Relaxed surfaces of In4SbTe3 (I4/mmm)

Miller indices refer to the conventional cell with roughly a = 6.3 Å, c = 12.4 Å. A slab's termination, or an adsorbate's site, needn't be the most stable one. Unless it was free, the lattice is the bulk crystal's, which may come from another functional.

A (001) slab (12 In, 3 Sb and 9 Te atoms), relaxed in r2SCAN+rVV10 with the first 8 atoms held:
24
Lattice="6.1424 0 0 0 6.1424 0 0 0 29.7897" pbc="T T F"
Sb 0 0 13.327
In 3.071 0 13.327
In 0 3.071 13.327
Te 3.071 3.071 13.327
In 0 0 16.349
Te 3.071 0 16.406
Te 0 3.071 16.406
In 3.071 3.071 16.463
Sb 3.071 3.071 7.073
Te 0 0 7.223
In 3.071 0 7.271
In 0 3.071 7.271
In 3.071 3.071 10.048
In 0 0 10.285
Te 3.071 0 10.269
Te 0 3.071 10.269
Sb 3.071 3.071 19.448
Te 0 0 19.459
In 3.071 0 19.628
In 0 3.071 19.628
In 3.071 3.071 22.388
In 0 0 22.484
Te 3.071 0 22.797
Te 0 3.071 22.797

A (101) slab (24 In, 6 Sb and 18 Te atoms), relaxed in r2SCAN+rVV10:
48
Lattice="6.1424 0 0 0 13.7612 0 0 0 30.8298" pbc="T T F"
Te 0 5.775 7.062
In 3.071 5.633 7.514
Te 0 1.409 8.275
Te 3.071 8.441 8.458
In 3.071 1.577 8.661
In 0 8.247 8.68
In 0 4.092 9.598
Sb 0 11.002 9.975
Sb 3.071 4.195 10.098
In 3.071 11.003 10.052
In 0 0.065 10.925
In 3.071 6.971 11.216
Te 3.071 0.028 11.278
Te 0 6.929 11.345
Te 0 2.767 12.591
In 0 9.688 12.605
Te 3.071 9.709 12.742
In 3.071 2.777 12.772
Te 0 12.432 14.013
In 0 5.537 14.086
Te 3.071 5.6 14.074
In 3.071 12.449 14.143
In 0 1.408 15.274
Sb 0 8.318 15.366
Sb 3.071 1.356 15.464
In 3.071 8.267 15.555
In 3.071 4.138 16.744
In 0 10.987 16.687
Te 0 4.075 16.756
Te 3.071 11.004 16.817
In 0 6.898 18.058
Te 0 13.727 18.088
Te 3.071 6.908 18.238
In 3.071 13.749 18.225
Te 3.071 2.746 19.485
In 0 2.704 19.614
Te 0 9.647 19.551
In 3.071 9.61 19.905
Sb 0 5.48 20.732
In 0 12.433 20.778
Sb 3.071 12.434 20.855
In 3.071 5.583 21.232
In 3.071 1.428 22.15
In 0 8.097 22.169
Te 0 1.234 22.372
Te 3.071 8.266 22.555
In 0 4.042 23.315
Te 3.071 3.9 23.768

A (105) slab (20 In, 5 Sb and 15 Te atoms), relaxed in r2SCAN+rVV10 with the first 16 atoms held:
40
Lattice="6.1424 0 0 -3.0712 16.5445 0 0 0 27.4842" pbc="T T F"
Te 0 8.579 11.742
In 3.071 8.6 11.795
In 0 15.426 12.313
Sb 3.071 15.426 12.313
In 0 5.707 12.832
Te 3.071 5.729 12.885
Te 0 12.575 13.456
In 3.071 12.575 13.456
Te 0 2.878 14.028
In 3.071 2.899 14.081
In 0 9.725 14.599
Sb 3.071 9.725 14.599
In 0 0.006 15.118
Te 3.071 0.027 15.171
Te 0 6.874 15.742
In 3.071 6.874 15.742
Te 3.073 2.997 6.994
In 0.001 3.032 7.515
Te 0.001 0.137 8.108
In 3.072 0.431 8.419
Te 0.001 14.04 9.269
In 3.072 4.363 9.739
In 3.073 14.151 9.718
Sb 0.001 4.484 10.075
Te 3.072 11.242 10.287
In 0.001 11.458 10.756
In 0.001 1.663 11.055
Te 3.072 1.674 11.145
Te 3.071 13.779 16.327
In -0.001 13.838 16.739
In 0 4.008 16.788
Sb 3.071 4.049 16.891
In 3.069 11.005 17.395
Te -0.002 10.856 17.474
In 3.07 1.252 17.889
Te -0.001 1.244 18.002
In 3.07 14.84 19.2
Sb -0.001 15.21 19.386
In -0.002 12.322 20.062
Te 3.069 11.943 20.225
